Relaxed structures from a DFT study of Sb on In's site at the antiphase boundary on (110) in InP (F-43m)

They can include metastable forms and reference structures, such as a clean host or a free molecule. Learned potentials proposed many of the starting structures, and made any amorphous part.

A guest at one site (In95P96Sb), relaxed in r2SCAN:
192
Lattice="0 11.8138 0 -12.5304 0 0 0 0 33.4291" pbc="T T T"
P -8.364 4.775 1.002
P -4.181 4.763 1.002
P -0.002 4.763 1.002
P -8.355 10.671 1
P -4.173 10.676 0.993
P -0.004 10.674 1.04
In -10.445 3.286 1.084
In -6.277 3.295 1.082
In -2.092 3.291 1.076
In -10.446 9.199 1.079
In -6.26 9.204 1.065
In -2.091 9.193 1.083
In -8.359 0.342 3.074
In -4.192 0.344 3.068
In -0.003 0.345 3.122
In -12.525 6.231 3.086
In -4.173 6.235 3.086
In -8.338 6.28 3.067
P -10.447 1.814 3.187
P -6.275 1.82 3.177
P -2.096 1.807 3.169
P -10.455 7.736 3.184
P -6.246 7.735 3.16
P -2.081 7.712 3.18
P -8.333 4.816 5.118
P -4.199 10.677 5.136
P -4.171 4.75 5.159
P 0.001 4.747 5.16
P -8.372 10.691 5.153
P -0.069 10.677 5.239
In -10.42 3.318 5.276
In -6.282 3.302 5.29
In -2.085 3.282 5.267
In -10.452 9.225 5.285
In -6.288 9.217 5.259
In -2.154 9.178 5.287
In -4.161 0.117 7.348
In -8.304 0.188 7.344
Sb -12.33 0.393 7.273
P -6.165 1.692 7.349
In -12.529 6.083 7.333
In -8.345 6.115 7.323
In -4.193 6.083 7.333
P -10.454 7.636 7.337
P -6.257 7.649 7.344
P -2.09 1.647 7.36
P -2.099 7.607 7.353
P -9.535 2.39 7.494
P -6.248 2.673 9.328
P -2.093 2.656 9.324
In -8.346 4.223 9.312
In -4.187 4.212 9.346
P -10.474 8.634 9.316
P -6.278 8.6 9.348
P -2.099 8.599 9.335
In -0.048 10.157 9.302
P -10.489 2.736 9.445
In -0.027 4.228 9.36
In -8.362 10.143 9.362
In -4.193 10.121 9.394
In -10.436 1.109 11.443
In -6.263 1.125 11.427
In -2.096 1.115 11.436
In -10.428 7.026 11.409
In -6.257 7.022 11.438
In -2.076 7.024 11.437
P -12.525 5.563 11.538
P -8.334 5.569 11.533
P -4.161 5.553 11.525
P -8.348 11.462 11.545
P -0.007 11.463 11.495
P -4.18 11.464 11.557
P -10.441 2.611 13.531
P -6.271 2.622 13.519
P -2.087 2.618 13.519
P -10.439 8.519 13.509
P -6.255 8.522 13.529
P -2.092 8.521 13.525
In -12.525 4.089 13.614
In -8.36 4.106 13.607
In -4.178 4.091 13.611
In -8.348 9.99 13.62
In -4.176 9.999 13.636
In 0 9.985 13.582
In -10.44 1.139 15.623
In -6.267 1.146 15.616
In -2.083 1.141 15.616
In -10.441 7.049 15.613
In -6.267 7.043 15.622
In -2.087 7.044 15.621
P -12.529 5.571 15.694
P -8.356 5.57 15.699
P -4.176 5.569 15.692
P -12.528 11.473 15.665
P -8.351 11.478 15.695
P -4.176 11.487 15.703
P -10.443 2.617 17.714
P -6.267 2.621 17.71
P -2.085 2.619 17.708
P -10.442 8.528 17.705
P -6.264 8.525 17.711
P -2.089 8.527 17.708
In -12.528 4.096 17.787
In -8.356 4.096 17.79
In -4.176 4.093 17.784
In -8.352 10.002 17.787
In -4.177 10.003 17.79
In 0 10.004 17.768
In -10.443 1.137 19.79
In -6.266 1.14 19.787
In -2.087 1.139 19.786
In -10.443 7.049 19.785
In -6.265 7.045 19.788
In -2.088 7.048 19.787
P -8.355 5.573 19.886
P -4.176 5.571 19.882
P 0 5.573 19.884
P -8.354 11.478 19.884
P -4.177 11.48 19.886
P -0.001 11.476 19.874
P -10.443 2.611 21.866
P -6.266 2.613 21.864
P -2.088 2.611 21.863
P -10.443 8.52 21.863
P -6.265 8.518 21.865
P -2.089 8.519 21.865
In -8.355 4.079 21.98
In -4.177 4.078 21.978
In 0 4.079 21.979
In -8.353 9.985 21.979
In -4.178 9.986 21.98
In -0.001 9.987 21.975
In -10.443 1.288 24.048
In -6.266 1.289 24.046
In -2.089 1.288 24.046
In -10.443 7.196 24.045
In -6.266 7.194 24.046
In -2.089 7.195 24.046
P -8.355 5.657 24.067
P -4.177 5.656 24.066
P -0.001 5.657 24.067
P -8.354 11.564 24.067
P -4.178 11.564 24.067
P -0.001 11.563 24.068
In -10.444 3.142 26.081
In -6.266 3.143 26.079
In -2.089 3.142 26.079
P -8.356 4.681 26.06
P -4.177 4.681 26.06
P -0.001 4.682 26.06
In -10.443 9.05 26.079
In -6.266 9.049 26.078
In -2.09 9.049 26.08
P -8.354 10.588 26.059
P -4.178 10.588 26.059
P -0.001 10.587 26.062
In -8.355 0.352 28.145
In -4.179 0.353 28.144
In -8.356 6.26 28.145
In -4.177 6.259 28.146
In -0.001 6.26 28.146
In -0.002 0.35 28.154
P -10.444 1.818 28.263
P -6.267 1.82 28.262
P -2.089 1.818 28.262
P -10.444 7.728 28.263
P -6.267 7.725 28.26
P -2.089 7.728 28.265
P -8.357 4.765 30.239
P -4.178 4.766 30.243
P -0.001 4.767 30.243
P -8.355 10.673 30.241
P -4.179 10.674 30.24
In -10.445 3.289 30.34
In -6.268 3.292 30.338
In -2.088 3.292 30.337
In -10.445 9.2 30.34
In -6.267 9.198 30.335
In -2.09 9.2 30.342
P -0.002 10.676 30.259
In -8.354 0.335 32.338
In -4.179 0.341 32.333
In -8.359 6.241 32.335
In -4.179 6.242 32.34
In -0.002 6.243 32.34
In -0.001 0.335 32.363
P -10.443 1.81 32.421
P -6.269 1.815 32.419
P -2.089 1.813 32.416
P -10.446 7.72 32.418
P -6.268 7.716 32.411
P -2.09 7.718 32.42

A guest at one site (In95P96Sb), relaxed in r2SCAN:
192
Lattice="0 11.8138 0 -12.5304 0 0 0 0 33.4291" pbc="T T T"
P -8.36 4.787 1.004
P -4.17 4.787 1.004
P 0.001 4.782 1.015
P -8.359 10.685 0.999
P -4.171 10.685 0.999
In -10.443 3.303 1.084
In -6.265 3.316 1.082
In -2.087 3.303 1.084
In -10.45 9.212 1.095
In -6.265 9.222 1.06
In -2.08 9.212 1.095
P 0.001 10.701 1.06
In -8.348 0.349 3.077
In -4.181 0.349 3.077
In 0.001 0.376 3.148
In 0.001 6.242 3.111
In -8.362 6.29 3.068
In -4.167 6.29 3.068
P -6.265 7.741 3.145
P -10.43 1.829 3.184
P -6.265 1.828 3.171
P -2.099 1.829 3.184
P -10.464 7.757 3.208
P -2.065 7.756 3.208
P -8.335 4.816 5.13
P -4.194 4.816 5.13
P -8.336 10.682 5.148
P -4.193 10.682 5.148
P 0.001 4.736 5.173
In -10.391 3.327 5.273
In -6.265 3.328 5.26
In -2.138 3.326 5.273
In -10.427 9.238 5.326
In -6.265 9.198 5.251
In -2.103 9.238 5.325
P 0 10.742 5.288
P -10.112 1.779 7.343
P -6.264 1.753 7.338
P -2.415 1.778 7.343
In -8.342 6.096 7.331
In -4.188 6.096 7.331
In -8.218 0.124 7.36
In -4.311 0.124 7.36
Sb 0.001 0.484 7.354
In 0 6.071 7.351
P -10.442 7.617 7.356
P -6.265 7.638 7.353
P -2.088 7.617 7.356
P -10.379 2.689 9.319
P -6.265 2.687 9.337
P -2.151 2.689 9.319
In 0 4.143 9.321
P -10.438 8.604 9.34
P -2.092 8.604 9.34
In 0 10.128 9.286
In -8.33 4.239 9.352
In -4.2 4.238 9.352
P -6.265 8.567 9.367
In -8.332 10.112 9.393
In -4.197 10.112 9.393
In -10.431 1.117 11.406
In -6.265 1.112 11.426
In -2.098 1.117 11.406
In -10.449 7.001 11.417
In -2.08 7.001 11.417
P -8.353 5.549 11.546
P -4.176 5.549 11.546
P 0.001 5.517 11.497
In -6.265 7.002 11.454
P 0 11.469 11.472
P -8.351 11.457 11.553
P -4.178 11.457 11.553
P -10.445 2.602 13.51
P -6.265 2.605 13.521
P -2.085 2.602 13.51
P -10.447 8.508 13.506
P -6.265 8.516 13.531
P -2.082 8.508 13.506
In -8.357 4.076 13.617
In -4.173 4.076 13.617
In 0.001 4.083 13.6
In -8.357 9.982 13.624
In -4.172 9.982 13.624
In 0 9.991 13.562
In -10.445 1.131 15.608
In -6.265 1.129 15.617
In -2.084 1.131 15.609
In -10.445 7.041 15.611
In -6.265 7.035 15.623
In -2.084 7.041 15.611
P -8.357 5.564 15.692
P -4.173 5.564 15.692
P 0 5.561 15.683
P -8.356 11.47 15.696
P -4.174 11.47 15.696
P 0.001 11.463 15.659
P -10.443 2.611 17.702
P -6.265 2.614 17.706
P -2.086 2.611 17.702
P -10.442 8.521 17.703
P -6.265 8.52 17.71
P -2.087 8.521 17.703
In -8.355 4.089 17.784
In -4.174 4.089 17.784
In 0.001 4.09 17.779
In -8.354 9.996 17.788
In -4.176 9.996 17.788
In 0.001 9.998 17.765
In -10.443 1.136 19.783
In -6.265 1.138 19.786
In -2.086 1.136 19.783
In -10.443 7.045 19.785
In -6.265 7.042 19.788
In -2.087 7.045 19.785
P -8.355 5.568 19.881
P -4.175 5.568 19.881
P 0.001 5.568 19.878
P -8.353 11.477 19.883
P -4.176 11.477 19.883
P 0.001 11.473 19.87
P -10.443 2.61 21.861
P -6.265 2.612 21.863
P -2.087 2.61 21.861
P -10.442 8.519 21.862
P -6.265 8.518 21.863
P -2.088 8.519 21.862
In -8.354 4.078 21.979
In -4.175 4.078 21.979
In 0.001 4.079 21.978
In -8.353 9.986 21.98
In -4.176 9.986 21.98
In 0.001 9.987 21.974
In -10.442 1.291 24.046
In -6.265 1.292 24.046
In -2.087 1.291 24.046
In -10.442 7.199 24.047
In -6.265 7.197 24.046
In -2.088 7.199 24.047
P -8.354 5.659 24.066
P -4.175 5.659 24.066
P 0.001 5.66 24.066
P -8.353 11.567 24.066
P -4.176 11.567 24.066
P 0.001 11.566 24.068
In -10.443 3.147 26.08
In -6.265 3.148 26.08
In -2.087 3.147 26.08
P -8.354 4.686 26.061
P -4.175 4.686 26.061
P 0.001 4.687 26.062
In -10.442 9.054 26.082
In -6.265 9.054 26.077
In -2.088 9.054 26.082
P -8.353 10.593 26.061
P -4.176 10.593 26.061
P 0.001 10.592 26.064
In -8.353 0.36 28.147
In -4.176 0.36 28.146
In -8.355 6.268 28.146
In -4.175 6.268 28.146
In 0.001 6.268 28.149
In 0.001 0.357 28.158
P -10.442 1.826 28.265
P -6.265 1.828 28.264
P -2.087 1.826 28.265
P -10.442 7.737 28.268
P -6.265 7.733 28.26
P -2.087 7.737 28.268
P -8.355 4.776 30.244
P -4.174 4.776 30.244
P 0.001 4.779 30.248
P -8.353 10.685 30.245
P -4.176 10.685 30.245
In -10.444 3.301 30.34
In -6.265 3.303 30.34
In -2.085 3.301 30.34
In -10.443 9.211 30.347
In -6.265 9.209 30.334
In -2.087 9.211 30.347
P 0.001 10.688 30.267
In -8.354 0.352 32.34
In -4.176 0.352 32.34
In -8.356 6.257 32.338
In -4.173 6.257 32.338
In 0.001 6.254 32.348
In 0.001 0.348 32.373
P -10.443 1.826 32.422
P -6.265 1.829 32.422
P -2.087 1.826 32.422
P -10.445 7.735 32.429
P -6.265 7.729 32.41
P -2.085 7.735 32.429

A guest at one site (In95P96Sb), relaxed in r2SCAN:
192
Lattice="0 11.8138 0 -12.5304 0 0 0 0 33.4291" pbc="T T T"
In -10.442 3.362 0.836
P -8.338 4.795 0.944
P -0.016 4.795 0.944
P -4.177 4.786 0.999
In -10.442 9.212 1.046
P -8.346 10.671 0.97
P -4.177 10.676 0.995
P -0.007 10.671 0.97
In -6.259 3.3 1.064
In -2.094 3.3 1.064
In -6.261 9.195 1.067
In -2.093 9.194 1.067
P -10.442 1.837 2.833
In -12.523 0.347 3.037
In -8.361 0.347 3.037
In -12.51 6.273 3.022
In -8.373 6.273 3.022
In -4.177 0.33 3.084
In -4.177 6.261 3.088
P -6.267 1.814 3.157
P -2.087 1.814 3.157
P -6.276 7.734 3.181
P -2.077 7.733 3.181
P -10.442 7.761 3.162
Sb -10.442 3.108 5.138
P -12.465 4.755 5.08
P -8.418 4.755 5.08
P -4.177 4.759 5.148
P -4.177 10.67 5.163
P -12.505 10.756 5.176
P -8.379 10.756 5.176
In -6.281 3.284 5.268
In -2.072 3.284 5.268
In -10.442 9.25 5.273
In -6.304 9.239 5.286
In -2.05 9.239 5.286
In -4.177 0.198 7.341
In -12.473 6.023 7.347
In -8.411 6.023 7.347
In -4.177 6.094 7.329
P -10.442 7.633 7.343
P -6.301 7.593 7.337
P -2.052 7.593 7.337
In -12.454 0.246 7.403
In -8.43 0.246 7.403
P -6.283 1.723 7.369
P -2.071 1.723 7.369
P -10.442 1.854 7.677
P -10.442 8.591 9.348
P -6.273 8.578 9.333
P -2.081 8.578 9.333
In -4.177 10.119 9.348
P -6.269 2.708 9.359
P -2.085 2.708 9.359
In -12.494 4.21 9.445
In -8.39 4.21 9.445
In -4.177 4.245 9.376
In -8.354 10.133 9.367
In 0.001 10.133 9.368
P -10.442 2.672 9.701
In -6.269 1.109 11.437
In -2.085 1.109 11.437
In -6.254 7.037 11.449
In -2.1 7.037 11.449
In -10.442 7.031 11.454
P -4.177 11.454 11.534
P -8.342 5.586 11.589
P -4.177 5.559 11.561
P -0.012 5.586 11.59
P -8.342 11.435 11.576
P -0.012 11.435 11.576
In -10.442 1.063 11.659
P -6.266 2.609 13.531
P -2.087 2.609 13.531
P -10.442 8.527 13.547
P -6.25 8.519 13.549
P -2.104 8.519 13.549
In -4.177 4.081 13.631
In -4.177 10.009 13.632
P -10.442 2.629 13.667
In -8.347 4.092 13.653
In -0.006 4.092 13.653
In -8.34 9.98 13.653
In -0.014 9.98 13.653
In -6.269 1.142 15.633
In -2.085 1.142 15.633
In -10.442 7.046 15.635
In -6.256 7.043 15.639
In -2.098 7.043 15.639
In -10.442 1.134 15.718
P -8.349 5.579 15.723
P -4.177 5.56 15.71
P -0.005 5.579 15.723
P -8.352 11.475 15.723
P -4.177 11.488 15.708
P -0.002 11.475 15.723
P -6.267 2.622 17.721
P -2.086 2.622 17.721
P -10.442 8.529 17.722
P -6.259 8.528 17.724
P -2.094 8.528 17.724
P -10.442 2.633 17.773
In -8.351 4.1 17.809
In -4.177 4.09 17.801
In -0.003 4.1 17.809
In -8.349 9.997 17.805
In -4.177 10.008 17.796
In -0.004 9.997 17.805
In -10.442 1.134 19.82
In -6.267 1.141 19.794
In -2.087 1.141 19.794
In -10.442 7.049 19.795
In -6.26 7.049 19.797
In -2.093 7.049 19.797
P -8.351 5.582 19.897
P -4.177 5.572 19.892
P -0.003 5.582 19.897
P -8.352 11.479 19.897
P -4.177 11.486 19.89
P -0.002 11.479 19.897
P -10.442 2.621 21.873
P -6.266 2.617 21.866
P -2.087 2.617 21.866
P -10.442 8.526 21.865
P -6.261 8.526 21.867
P -2.093 8.526 21.867
In -8.352 4.083 21.982
In -4.177 4.079 21.982
In -0.001 4.083 21.982
In -8.351 9.985 21.984
In -4.177 9.994 21.981
In -0.003 9.985 21.984
In -10.442 1.286 24.037
In -6.267 1.293 24.043
In -2.086 1.293 24.043
In -10.442 7.2 24.04
In -6.261 7.199 24.042
In -2.093 7.199 24.042
P -8.351 5.668 24.058
P -4.177 5.66 24.063
P -0.002 5.668 24.058
P -8.352 11.567 24.062
P -4.177 11.575 24.062
P -0.001 11.567 24.062
In -10.442 3.159 26.038
P -8.353 4.691 26.047
P 0 4.691 26.047
In -6.268 3.151 26.07
In -2.086 3.151 26.07
P -4.177 4.683 26.054
In -10.442 9.056 26.069
In -6.26 9.057 26.068
In -2.093 9.057 26.068
P -8.351 10.588 26.051
P -4.177 10.598 26.053
P -0.002 10.588 26.051
In -8.35 0.358 28.125
In -4.177 0.366 28.131
In -0.003 0.358 28.125
In -8.348 6.275 28.122
In -4.177 6.263 28.133
In -0.005 6.275 28.122
P -10.442 1.818 28.197
P -6.266 1.827 28.25
P -2.087 1.827 28.25
P -10.442 7.733 28.248
P -6.259 7.735 28.248
P -2.094 7.735 28.248
In -10.442 3.31 30.237
P -8.349 4.778 30.208
P -4.177 4.771 30.229
P -0.004 4.778 30.208
P -8.349 10.677 30.218
P -4.177 10.692 30.228
P -0.005 10.677 30.218
In -6.265 3.299 30.322
In -2.088 3.299 30.322
In -10.442 9.212 30.317
In -6.257 9.213 30.316
In -2.096 9.213 30.316
In -8.346 0.343 32.309
In -4.177 0.342 32.332
In -0.008 0.343 32.309
P -10.442 1.804 32.271
In -4.177 6.246 32.323
In -8.34 6.272 32.289
In -0.013 6.272 32.289
P -6.263 1.822 32.403
P -2.091 1.822 32.403
P -10.442 7.728 32.39
P -6.253 7.735 32.392
P -2.101 7.735 32.393

A guest at one site (In95P96Sb), relaxed in r2SCAN:
192
Lattice="0 11.8138 0 -12.5304 0 0 0 0 33.4291" pbc="T T T"
P 0.001 10.414 0.843
P 0.001 4.731 1.016
P -8.341 4.76 0.996
P -4.189 4.76 0.996
In -10.399 9.09 1.025
In -2.131 9.09 1.025
P -8.365 10.65 1.008
P -4.164 10.65 1.008
In -10.419 3.279 1.109
In -6.265 3.274 1.071
In -2.111 3.279 1.109
In -6.265 9.191 1.069
Sb 0 0.452 2.881
In -8.323 0.331 3.083
In -4.207 0.331 3.083
In -8.339 6.241 3.077
In -4.19 6.241 3.077
In 0.001 6.232 3.077
P -6.265 1.82 3.174
P -10.437 7.7 3.172
P -6.265 7.731 3.176
P -2.092 7.7 3.172
P -10.305 1.906 3.278
P -2.225 1.906 3.278
P 0.001 10.785 5.041
P -8.315 4.831 5.189
P -4.214 4.831 5.189
P 0.001 4.793 5.174
In -10.444 9.256 5.218
In -2.085 9.256 5.218
P -8.343 10.694 5.166
P -4.186 10.694 5.166
In -6.265 3.315 5.271
In -10.4 3.391 5.342
In -2.129 3.391 5.342
In -6.265 9.214 5.279
In -8.353 0.216 7.342
In -4.177 0.216 7.342
In 0.001 0.245 7.282
In 0.001 6.141 7.338
P -10.453 7.692 7.335
P -2.076 7.692 7.335
P -6.265 1.75 7.359
P -10.431 1.769 7.373
P -2.098 1.769 7.373
In -8.352 6.163 7.354
In -4.177 6.163 7.354
P -6.265 7.685 7.393
P -6.265 2.744 9.342
P -10.446 8.651 9.337
P -2.083 8.651 9.337
In 0.001 10.189 9.326
P -10.444 2.738 9.365
P -2.085 2.738 9.365
In -8.359 4.282 9.368
In -4.17 4.282 9.368
In 0.001 4.281 9.371
P -6.265 8.666 9.378
In -8.359 10.189 9.381
In -4.17 10.189 9.381
In -10.444 1.157 11.444
In -6.265 1.164 11.432
In -2.086 1.157 11.444
In -10.442 7.066 11.427
In -6.265 7.066 11.444
In -2.087 7.066 11.427
P 0.001 11.501 11.523
P -8.354 5.599 11.552
P -4.176 5.599 11.552
P 0.001 5.599 11.553
P -8.353 11.511 11.559
P -4.176 11.511 11.559
P -10.443 2.647 13.536
P -6.265 2.648 13.53
P -2.086 2.647 13.536
P -10.441 8.553 13.524
P -6.265 8.553 13.538
P -2.089 8.553 13.524
In -8.354 4.121 13.626
In -4.175 4.121 13.626
In 0.001 4.122 13.628
In -8.352 10.027 13.628
In -4.177 10.027 13.628
In 0.001 10.027 13.605
In -10.442 1.162 15.626
In -6.265 1.163 15.623
In -2.087 1.162 15.626
In -10.442 7.071 15.62
In -6.265 7.069 15.629
In -2.088 7.071 15.62
P -8.354 5.595 15.704
P -4.175 5.595 15.704
P 0.001 5.597 15.705
P -8.353 11.502 15.706
P -4.176 11.502 15.706
P 0 11.499 15.69
P -10.442 2.633 17.718
P -6.265 2.634 17.716
P -2.087 2.633 17.718
P -10.441 8.541 17.713
P -6.265 8.541 17.72
P -2.088 8.541 17.713
In -8.354 4.108 17.791
In -4.176 4.108 17.791
In 0 4.109 17.792
In -8.353 10.016 17.793
In -4.176 10.016 17.793
In 0 10.016 17.782
In -10.442 1.144 19.792
In -6.265 1.144 19.788
In -2.088 1.144 19.792
In -10.442 7.051 19.787
In -6.265 7.051 19.793
In -2.088 7.051 19.787
P -8.353 5.577 19.89
P -4.176 5.577 19.89
P 0 5.577 19.891
P -8.353 11.484 19.891
P -4.176 11.484 19.891
P 0 11.483 19.882
P -10.441 2.608 21.871
P -6.265 2.608 21.867
P -2.088 2.608 21.871
P -10.442 8.515 21.865
P -6.265 8.516 21.871
P -2.088 8.515 21.865
In -8.353 4.073 21.98
In -4.177 4.073 21.98
In 0 4.073 21.981
In -8.354 9.981 21.982
In -4.176 9.981 21.982
In 0 9.981 21.973
In -6.265 1.274 24.045
In -10.443 7.18 24.042
In -6.265 7.181 24.048
In -2.087 7.18 24.042
In -10.442 1.276 24.051
In -2.088 1.276 24.051
P -8.353 5.644 24.066
P -4.177 5.644 24.066
P 0 5.642 24.069
P -8.354 11.551 24.07
P -4.176 11.551 24.07
P 0 11.553 24.058
P 0 10.568 26.046
In -10.441 3.124 26.089
In -6.265 3.124 26.077
In -2.089 3.124 26.089
P -8.352 4.662 26.056
P -4.177 4.662 26.056
P 0 4.661 26.06
In -10.444 9.028 26.074
In -6.265 9.027 26.085
In -2.086 9.028 26.074
P -8.355 10.563 26.057
P -4.174 10.563 26.057
In -8.36 0.32 28.144
In -4.17 0.32 28.144
In 0 0.326 28.129
In -8.353 6.23 28.147
In -4.177 6.23 28.147
P -6.265 1.773 28.242
In 0 6.23 28.151
P -10.443 1.792 28.266
P -2.087 1.792 28.266
P -10.441 7.697 28.252
P -6.265 7.699 28.266
P -2.089 7.697 28.252
P -8.346 4.704 30.221
P -4.183 4.704 30.221
P 0 4.724 30.241
P -8.358 10.649 30.245
P -4.171 10.649 30.245
P 0 10.639 30.211
In -6.265 3.231 30.32
In -10.443 9.166 30.329
In -6.265 9.181 30.337
In -2.087 9.166 30.329
In -10.448 3.245 30.359
In -2.082 3.245 30.359
In -8.36 0.312 32.344
In -4.17 0.312 32.344
In 0 0.256 32.334
In -8.325 6.189 32.301
In -4.205 6.189 32.301
In 0 6.199 32.339
P -6.265 1.78 32.418
P -10.413 7.634 32.366
P -2.117 7.634 32.366
P -6.265 7.699 32.411
P -10.458 1.773 32.453
P -2.072 1.773 32.453

A guest at one site (In95P96Sb), relaxed in r2SCAN:
192
Lattice="0 11.8138 0 -12.5304 0 0 0 0 33.4291" pbc="T T T"
P -8.297 4.84 0.953
P -4.176 4.762 0.994
P -0.056 4.84 0.953
P -12.527 10.686 1.005
P -8.356 10.686 1.005
P -4.176 10.682 0.998
Sb -10.442 3.254 1.121
In -6.261 3.285 1.075
In -2.092 3.285 1.075
In -10.442 9.207 1.076
In -6.266 9.206 1.077
In -2.087 9.206 1.077
In -8.333 0.285 3.137
In -4.176 0.341 3.082
In -0.019 0.286 3.137
In -4.176 6.239 3.073
In -8.35 6.258 3.083
In -0.003 6.259 3.083
P -6.273 1.809 3.176
P -2.079 1.809 3.176
P -10.442 7.725 3.17
P -6.256 7.722 3.172
P -2.097 7.723 3.172
P -10.441 1.647 3.433
P -12.527 4.768 5.15
P -8.356 4.768 5.15
P -4.176 4.768 5.152
P -8.325 10.624 5.198
P -0.028 10.624 5.197
P -4.176 10.674 5.157
In -10.441 3.299 5.348
In -6.266 3.302 5.274
In -2.087 3.302 5.274
In -10.442 9.201 5.284
In -6.241 9.177 5.298
In -2.111 9.177 5.298
In -12.524 0.187 7.346
In -8.359 0.187 7.346
In -4.176 0.183 7.338
In -8.354 6.079 7.341
In 0.001 6.079 7.341
P -10.441 1.731 7.41
P -6.267 1.72 7.359
P -2.086 1.72 7.359
In -4.176 6.062 7.352
P -10.441 7.616 7.364
P -6.255 7.603 7.377
P -2.097 7.603 7.377
P -10.441 2.691 9.407
P -6.27 2.691 9.355
P -2.083 2.691 9.355
In -12.525 4.229 9.381
In -8.358 4.229 9.381
In -4.176 4.216 9.382
P -10.441 8.602 9.352
P -6.263 8.602 9.357
P -2.089 8.602 9.357
In -8.353 10.142 9.374
In -4.176 10.141 9.37
In 0.001 10.142 9.374
In -6.268 1.114 11.438
In -2.085 1.114 11.438
In -10.441 7.029 11.438
In -6.262 7.029 11.441
In -2.09 7.029 11.441
In -10.441 1.111 11.468
P -8.351 5.566 11.554
P -4.176 5.56 11.552
P -0.001 5.566 11.554
P -8.353 11.46 11.56
P -4.176 11.467 11.55
P 0 11.46 11.56
P -10.441 2.621 13.546
P -6.265 2.618 13.527
P -2.087 2.618 13.527
P -10.441 8.524 13.532
P -6.262 8.524 13.534
P -2.09 8.524 13.534
In -8.352 4.093 13.628
In -4.176 4.09 13.627
In 0 4.093 13.628
In -8.351 9.994 13.634
In -4.176 10 13.628
In -0.001 9.994 13.634
In -10.441 1.144 15.634
In -6.265 1.145 15.623
In -2.087 1.145 15.623
In -10.441 7.049 15.625
In -6.263 7.049 15.627
In -2.09 7.049 15.627
P -8.352 5.577 15.702
P -4.176 5.574 15.702
P 0 5.577 15.702
P -8.353 11.483 15.704
P -4.176 11.486 15.701
P 0 11.483 15.704
P -10.441 2.628 17.716
P -6.265 2.626 17.712
P -2.087 2.626 17.712
P -10.441 8.533 17.712
P -6.263 8.533 17.712
P -2.089 8.533 17.712
In -8.352 4.101 17.79
In -4.176 4.099 17.791
In 0 4.101 17.79
In -8.352 10.006 17.792
In -4.176 10.009 17.789
In 0 10.006 17.792
In -10.441 1.145 19.785
In -6.265 1.147 19.787
In -2.087 1.147 19.786
In -10.441 7.054 19.786
In -6.263 7.053 19.787
In -2.089 7.053 19.787
P -8.352 5.582 19.883
P -4.176 5.579 19.884
P 0 5.582 19.883
P -8.353 11.487 19.884
P -4.176 11.489 19.883
P 0 11.487 19.884
P -10.441 2.623 21.854
P -6.265 2.622 21.86
P -2.087 2.622 21.86
P -10.441 8.53 21.858
P -6.263 8.53 21.859
P -2.089 8.53 21.859
In -8.353 4.088 21.973
In -4.176 4.087 21.977
In 0.001 4.088 21.973
In -8.352 9.994 21.976
In -4.176 9.996 21.975
In 0 9.994 21.976
In -10.441 1.295 24.028
In -6.266 1.298 24.039
In -2.087 1.298 24.039
In -10.442 7.208 24.037
In -6.263 7.207 24.037
In -2.09 7.207 24.037
P -8.352 5.672 24.053
P -4.176 5.668 24.059
P 0 5.672 24.053
P -8.353 11.573 24.059
P -4.176 11.578 24.057
P 0 11.573 24.059
In -10.442 3.16 26.045
P -8.353 4.696 26.043
P -4.176 4.689 26.05
P 0.001 4.696 26.043
P -4.176 10.603 26.049
In -6.268 3.156 26.067
In -2.085 3.156 26.067
In -10.442 9.062 26.069
In -6.262 9.063 26.067
In -2.091 9.063 26.067
P -8.352 10.598 26.051
P -0.001 10.598 26.051
In -8.352 0.367 28.132
In -4.176 0.377 28.126
In 0 0.367 28.132
In -8.349 6.278 28.122
In -4.176 6.266 28.133
In -0.004 6.278 28.122
P -10.442 1.831 28.219
P -6.267 1.837 28.249
P -2.085 1.837 28.249
P -10.442 7.738 28.249
P -6.259 7.739 28.246
P -2.094 7.739 28.246
P -8.346 4.785 30.216
P -4.176 4.779 30.235
P -0.007 4.785 30.216
P -8.348 10.68 30.223
P -4.176 10.705 30.221
P -0.005 10.68 30.223
In -10.442 3.326 30.27
In -6.262 3.303 30.328
In -2.09 3.303 30.328
In -10.442 9.217 30.32
In -6.251 9.219 30.315
In -2.102 9.22 30.315
In -8.342 0.331 32.326
In -4.176 0.343 32.335
In -0.011 0.331 32.326
P -10.442 1.801 32.305
In -8.339 6.295 32.285
In -4.176 6.251 32.335
In -0.014 6.295 32.285
P -6.266 1.82 32.405
P -2.086 1.82 32.405
P -10.442 7.743 32.401
P -6.248 7.752 32.396
P -2.105 7.752 32.396
